Relaxed structures: Pa-3 SrN2O6(100) on F-43m AlP(100)

1 cell of SrN2O6(100) on 4 of AlP(100), with [001] along [01-1]; the film is strained by +0.6% and +0.6% in the plane and −0.5% along its normal. The learned potential PET-MAD placed the film on the substrate, for up to three pairs of terminations. DFT then relaxed up to 6 Å on each side of the interface, with the rest of the substrate held and the rest of the film rigid, and the same atoms of each slab alone.

The interface (28 Al, 20 N, 60 O, 28 P and 10 Sr atoms), relaxed in r2SCAN+rVV10:
146
Lattice="0 7.7267 0 -7.7267 0 0 0 0 53.76" pbc="T T F"
P -1.93 3.85 7.206
P -5.793 7.714 7.206
Al -4.359 0.002 8.902
Al -3.37 3.862 8.898
Al -0.495 3.865 8.902
Al -7.234 7.725 8.898
P -7.725 1.931 10.17
P -3.867 1.934 10.173
P -3.861 5.794 10.17
P -0.004 5.797 10.173
Al -1.93 1.899 11.549
Al -5.793 5.763 11.549
Al -5.795 1.963 11.553
Al -1.932 5.826 11.553
P -1.932 0 12.929
P -5.795 3.864 12.929
P -1.931 3.861 12.89
P -5.794 7.724 12.89
Al -3.863 0 14.27
Al 0 0 14.27
Al -3.863 3.863 14.27
Al 0 3.863 14.27
P -3.863 1.932 15.636
P 0 1.932 15.636
P -3.863 5.795 15.636
P 0 5.795 15.636
Al -5.795 1.932 17.002
Al -1.932 1.932 17.002
Al -5.795 5.795 17.002
Al -1.932 5.795 17.002
P -5.795 0 18.368
P -1.932 0 18.368
P -5.795 3.863 18.368
P -1.932 3.863 18.368
Al -3.863 0 19.734
Al 0 0 19.734
Al -3.863 3.863 19.734
Al 0 3.863 19.734
P -7.71 1.925 21.105
P -3.864 1.94 21.095
P -3.883 5.787 21.106
P -0.002 5.803 21.096
Al -5.773 1.93 22.494
Al -1.933 1.955 22.462
Al -5.819 5.788 22.495
Al -1.935 5.817 22.462
P -2.08 0.026 23.815
P -1.794 3.89 23.817
P -5.754 3.853 23.889
P -5.839 7.719 23.879
Al -0.144 0.205 25.116
Al -3.723 4.07 25.127
Al -7.652 3.577 25.308
Al -3.95 7.449 25.309
O -0.191 6.23 25.933
O -3.648 2.376 25.962
P -0.336 1.816 26.651
P -3.552 5.69 26.657
O -4.567 0.704 26.917
O -7.055 4.553 26.926
N -4.255 1.922 26.985
N -7.339 5.78 26.975
O -4.476 2.577 28.002
O -7.109 6.443 27.982
Sr -0.086 0.791 29.299
Sr -3.709 4.647 29.303
O -1.685 2.993 29.462
O -2.107 6.852 29.461
N -1.135 3.466 30.48
N -2.659 7.326 30.479
O -0.107 2.922 30.948
O -3.687 6.781 30.947
O -2.184 0.625 31.029
O -1.611 4.49 31.032
O -5.979 0.626 31.267
O -4.104 2.858 31.305
O -5.541 4.489 31.271
O -7.417 6.72 31.298
N -5.077 3.463 31.823
N -6.447 7.327 31.82
O -5.579 3.039 32.886
O -5.945 6.902 32.883
Sr -3.83 0.858 33.096
Sr -7.694 4.721 33.096
O -1.727 2.545 33.262
O -2.069 6.41 33.263
N -1.172 2.06 34.282
N -2.624 5.925 34.283
O -1.648 1.03 34.829
O -0.141 2.606 34.759
O -2.147 4.894 34.83
O -3.655 6.471 34.761
O -5.513 1.032 35.186
O -6.01 4.895 35.185
O -4.006 2.608 35.255
O -7.517 6.472 35.254
N -5.037 2.062 35.732
N -6.487 5.925 35.732
O -5.59 2.546 36.752
O -5.932 6.41 36.752
Sr -7.694 0.858 36.92
Sr -3.83 4.721 36.92
O -1.727 3.034 37.086
O -2.071 6.898 37.084
N -1.172 3.519 38.106
N -2.626 7.383 38.105
O -0.141 2.973 38.583
O -3.657 6.837 38.582
O -2.149 0.687 38.652
O -1.649 4.549 38.653
O -6.012 0.686 39.01
O -5.514 4.547 39.008
O -4.006 2.971 39.078
O -7.519 6.836 39.08
N -5.037 3.517 39.555
N -6.489 7.383 39.558
O -5.592 3.032 40.576
O -5.935 6.898 40.578
Sr -3.83 0.858 40.743
Sr -7.694 4.721 40.743
O -1.727 2.545 40.909
O -2.069 6.41 40.91
N -1.184 2.052 41.919
N -2.615 5.914 41.916
O -0.158 2.581 42.403
O -2.14 4.884 42.44
O -3.637 6.448 42.402
O -1.666 1.027 42.452
O -5.501 1.001 42.944
O -4.061 2.612 42.918
O -6.025 4.864 42.938
O -7.462 6.479 42.912
N -4.999 2.012 43.484
N -6.526 5.876 43.479
Sr -3.76 4.725 44.549
Sr -0.03 0.86 44.554
O -5.441 2.423 44.581
O -6.079 6.288 44.576
O -1.888 2.796 44.792
O -1.911 6.662 44.78
N -2.419 7.155 45.847
N -1.386 3.284 45.864
O -0.278 2.88 46.237
O -3.535 6.76 46.214
O -1.776 0.29 46.458
O -2.029 4.147 46.471

The strained slab of Pa-3 SrN2O6(100) alone (20 N, 60 O and 10 Sr atoms), relaxed in r2SCAN+rVV10:
90
Lattice="0 7.7267 0 -7.7267 0 0 0 0 33.6" pbc="T T F"
O -5.925 1.498 7.28
O -5.69 5.326 7.309
O -4.191 2.798 7.503
O -7.409 6.645 7.551
N -5.294 2.379 7.886
N -6.294 6.228 7.907
O -5.745 6.749 8.942
O -5.796 2.856 8.965
Sr -7.643 0.934 9.205
O -1.619 3.206 9.196
Sr -3.921 4.791 9.193
O -2.228 7.072 9.193
N -1.157 3.634 10.285
N -2.685 7.495 10.283
O -2.174 0.779 10.823
O -0.202 3.049 10.84
O -1.662 4.648 10.82
O -3.635 6.906 10.842
O -6.025 0.757 11.296
O -4.04 3.045 11.32
O -5.535 4.616 11.282
O -7.516 6.904 11.319
N -5.058 3.585 11.81
N -6.498 7.443 11.813
O -5.605 3.087 12.819
O -5.948 6.949 12.822
Sr -3.844 0.918 12.994
Sr -7.707 4.781 12.994
O -1.74 2.605 13.16
O -2.082 6.469 13.161
N -1.185 2.12 14.18
N -2.637 5.985 14.182
O -1.662 1.089 14.727
O -0.154 2.666 14.658
O -2.161 4.954 14.729
O -3.668 6.531 14.659
O -5.526 1.091 15.084
O -6.023 4.955 15.083
O -4.02 2.667 15.153
O -7.531 6.532 15.153
N -5.05 2.122 15.63
N -6.5 5.985 15.63
O -5.604 2.606 16.651
O -5.946 6.47 16.651
Sr -7.707 0.918 16.818
Sr -3.843 4.781 16.818
O -1.74 3.094 16.984
O -2.084 6.958 16.983
N -1.185 3.579 18.004
N -2.639 7.443 18.003
O -0.155 3.033 18.482
O -3.67 6.896 18.481
O -2.162 0.747 18.551
O -1.662 4.609 18.551
O -6.025 0.746 18.909
O -5.527 4.607 18.906
O -4.02 3.031 18.977
O -7.533 6.896 18.979
N -5.051 3.577 19.453
N -6.503 7.443 19.457
O -5.605 3.092 20.474
O -5.948 6.958 20.477
Sr -3.844 0.918 20.642
Sr -7.707 4.781 20.642
O -1.74 2.605 20.807
O -2.082 6.469 20.808
N -1.197 2.112 21.818
N -2.628 5.974 21.814
O -0.171 2.641 22.301
O -2.153 4.944 22.338
O -3.651 6.508 22.301
O -1.679 1.087 22.35
O -5.514 1.061 22.842
O -4.074 2.672 22.817
O -6.038 4.924 22.836
O -7.476 6.539 22.81
N -5.012 2.071 23.383
N -6.54 5.936 23.378
Sr -3.773 4.785 24.447
Sr -0.044 0.92 24.452
O -5.455 2.483 24.479
O -6.093 6.348 24.474
O -1.902 2.855 24.69
O -1.924 6.722 24.678
N -2.432 7.215 25.746
N -1.4 3.343 25.762
O -0.292 2.94 26.136
O -3.548 6.82 26.112
O -1.789 0.35 26.357
O -2.042 4.207 26.37

The interface (28 Al, 20 N, 60 O, 28 P and 10 Sr atoms), relaxed in r2SCAN+rVV10:
146
Lattice="0 7.7267 0 -7.7267 0 0 0 0 51.2" pbc="T T F"
P -1.931 0.253 6.766
Al -5.791 1.935 6.794
P -1.929 3.616 6.766
P -5.794 4.116 6.766
Al -1.928 5.798 6.794
P -5.792 7.479 6.766
Al -7.725 0 8.174
Al -3.862 3.863 8.174
Al 0 3.86 8.176
Al -3.864 7.724 8.176
P -7.709 1.929 9.566
P -3.88 1.931 9.564
P -3.846 5.792 9.566
P -0.017 5.794 9.564
Al -5.792 1.932 10.941
Al -1.932 1.931 10.916
Al -5.795 5.794 10.916
Al -1.929 5.796 10.941
P -5.795 0 12.293
P -1.932 0 12.293
P -5.795 3.863 12.293
P -1.932 3.863 12.293
Al -3.863 0 13.659
Al 0 0 13.659
Al -3.863 3.863 13.659
Al 0 3.863 13.659
P -3.863 1.932 15.025
P 0 1.932 15.025
P -3.863 5.795 15.025
P 0 5.795 15.025
Al -5.795 1.932 16.391
Al -1.932 1.932 16.391
Al -5.795 5.795 16.391
Al -1.932 5.795 16.391
P -5.795 0 17.757
P -1.932 0 17.757
P -5.795 3.863 17.757
P -1.932 3.863 17.757
Al -3.863 0.009 19.129
Al -7.724 3.858 19.119
Al -3.864 3.859 19.139
Al 0.001 7.723 19.137
P -7.723 1.941 20.507
P -3.865 1.927 20.53
P -7.718 5.776 20.488
P -3.862 5.806 20.488
Al -5.809 1.931 21.916
Al -1.915 1.911 21.905
Al -5.788 5.777 21.871
Al -1.926 5.818 21.856
P -5.528 3.883 23.304
P -2.147 3.906 23.29
P -6.005 7.684 23.308
P -1.653 7.695 23.276
Al -3.821 0.086 23.833
Al -7.695 3.833 23.804
O -3.618 1.566 25.175
O -0.151 3.4 25.721
O -3.842 7.264 25.821
O -6.273 1.929 25.98
N -7.464 2.203 26.051
N -3.59 0.742 26.155
O -0.617 1.381 26.354
Sr -2.733 3.635 26.5
Sr -6.65 7.054 26.508
O -5.085 4.935 26.602
O -1.216 5.776 26.618
O -3.286 1.092 27.282
N -5.502 4.419 27.672
N -1.628 6.181 27.739
O -4.862 3.494 28.211
O -6.559 4.848 28.189
O -2.639 5.653 28.251
O -1.025 7.094 28.329
O -6.477 1.098 28.517
O -5.03 7.227 28.743
O -1.15 3.126 28.797
N -5.575 0.549 29.182
N -1.642 2.239 29.549
O -2.86 2.027 29.576
O -5.219 1.037 30.271
O -0.884 1.563 30.29
Sr -6.657 3.318 30.449
Sr -2.794 7.181 30.449
O -4.481 5.077 30.615
O -0.619 5.42 30.616
N -3.996 4.523 31.635
N -0.134 5.975 31.637
O -4.542 3.492 32.113
O -0.681 7.006 32.114
O -2.966 4.999 32.182
O -6.83 5.498 32.184
O -2.968 1.137 32.539
O -6.831 1.634 32.538
O -0.681 3.141 32.608
O -4.544 7.357 32.609
N -3.998 0.661 33.085
N -0.135 2.111 33.085
O -4.482 1.215 34.106
O -0.619 1.557 34.106
Sr -2.794 3.318 34.273
Sr -6.657 7.181 34.273
O -4.97 5.078 34.439
O -1.108 5.422 34.438
N -5.455 4.523 35.459
N -1.593 5.977 35.459
O -4.909 3.492 35.937
O -1.046 7.008 35.936
O -6.485 4.999 36.006
O -2.623 5.5 36.006
O -6.483 1.138 36.361
O -2.622 1.636 36.364
O -1.046 3.144 36.434
O -4.907 7.357 36.431
N -5.453 0.661 36.908
N -1.593 2.114 36.912
O -4.968 1.216 37.929
O -1.108 1.559 37.932
Sr -6.657 3.318 38.097
Sr -2.794 7.181 38.096
O -4.481 5.077 38.262
O -0.619 5.42 38.263
N -3.988 4.535 39.273
N -0.124 5.966 39.269
O -4.517 3.509 39.756
O -2.963 5.016 39.805
O -6.821 5.491 39.794
O -0.658 6.988 39.756
O -2.937 1.125 40.297
O -6.801 1.649 40.291
O -0.688 3.086 40.265
O -4.548 7.412 40.272
N -3.948 0.623 40.838
N -0.085 2.15 40.833
O -4.359 1.065 41.934
O -0.498 1.703 41.929
Sr -2.797 3.381 41.907
Sr -6.661 7.111 41.902
O -4.732 5.239 42.145
O -0.872 5.262 42.133
N -5.22 4.737 43.217
N -1.364 5.77 43.201
O -4.816 3.629 43.591
O -0.969 6.886 43.567
O -2.226 5.127 43.812
O -6.084 5.38 43.825
